Relaxed crystal structures

CaHf4N6 (Cmcm), relaxed in PBEsol:
{"group": "Cmcm", "cell": {"a": 3.163, "b": 10.538, "c": 16.41}, "sites": [["Ca", "4c", 0, 0.1532, 0.25], ["Hf", "8f", 0, 0.1027, 0.6404], ["Hf", "8f", 0, 0.3681, 0.5482], ["N", "4a", 0, 0, 0], ["N", "4c", 0, 0.815, 0.25], ["N", "8f", 0, 0.2663, 0.0793], ["N", "8f", 0, 0.4723, 0.6547]]}

Hf2SiN4 (Fd-3m), relaxed in PBEsol:
{"group": "Fd-3m", "origin": 2, "cell": {"a": 8.619}, "sites": [["Si", "8a", 0.125, 0.125, 0.125], ["Hf", "16d", 0.5, 0.5, 0.5], ["N", "32e", 0.247, 0.247, 0.247]]}

BeHfN2 (P3m1), relaxed in PBEsol:
{"group": "P3m1", "cell": {"a": 3.127, "c": 4.841}, "sites": [["Hf", "1a", 0, 0, 0], ["N", "1b", "1/3", "2/3", 0.2142], ["Be", "1b", "1/3", "2/3", 0.5526], ["N", "1c", "2/3", "1/3", 0.7133]]}

ZrTaN3 (Cmcm), relaxed in PBEsol:
{"group": "Cmcm", "cell": {"a": 3.032, "b": 9.826, "c": 7.372}, "sites": [["Zr", "4c", 0, 0.2575, 0.25], ["Ta", "4a", 0, 0, 0], ["N", "4c", 0, 0.9097, 0.25], ["N", "8f", 0, 0.6368, 0.0709]]}

BaHfN2 (P4/nmm), relaxed in PBEsol:
{"group": "P4/nmm", "origin": 2, "cell": {"a": 4.106, "c": 8.307}, "sites": [["Ba", "2c", 0.25, 0.25, 0.8485], ["Hf", "2c", 0.25, 0.25, 0.4145], ["N", "2b", 0.75, 0.25, 0.5], ["N", "2c", 0.25, 0.25, 0.1765]]}

Ba2HfZrN4 (Pmma), relaxed in r2SCAN:
{"group": "Pmma", "cell": {"a": 5.871, "b": 5.871, "c": 8.397}, "sites": [["Ba", "2e", 0.25, 0, 0.8495], ["Ba", "2f", 0.25, 0.5, 0.1529], ["Hf", "2e", 0.25, 0, 0.4147], ["Zr", "2f", 0.25, 0.5, 0.5879], ["N", "4h", 0, 0.2477, 0.5], ["N", "2e", 0.25, 0, 0.1786], ["N", "2f", 0.25, 0.5, 0.8242]]}

Ba2HfZrN4 (P4/nmm), relaxed in r2SCAN:
{"group": "P4/nmm", "origin": 2, "cell": {"a": 4.151, "c": 16.799}, "sites": [["Ba", "2c", 0.25, 0.25, 0.6728], ["Ba", "2c", 0.25, 0.25, 0.1756], ["Hf", "2c", 0.25, 0.25, 0.4577], ["Zr", "2c", 0.25, 0.25, 0.9558], ["N", "2b", 0.75, 0.25, 0.5], ["N", "2a", 0.75, 0.25, 0], ["N", "2c", 0.25, 0.25, 0.3401], ["N", "2c", 0.25, 0.25, 0.8371]]}

Ba2HfZrN4 (I-4), relaxed in r2SCAN:
{"group": "I-4", "cell": {"a": 5.98, "c": 8.63}, "sites": [["Hf", "2a", 0, 0, 0], ["Zr", "2c", 0, 0.5, 0.25], ["Ba", "2b", 0, 0, 0.5], ["Ba", "2d", 0, 0.5, 0.75], ["N", "8g", 0.1559, 0.2479, 0.1246]]}
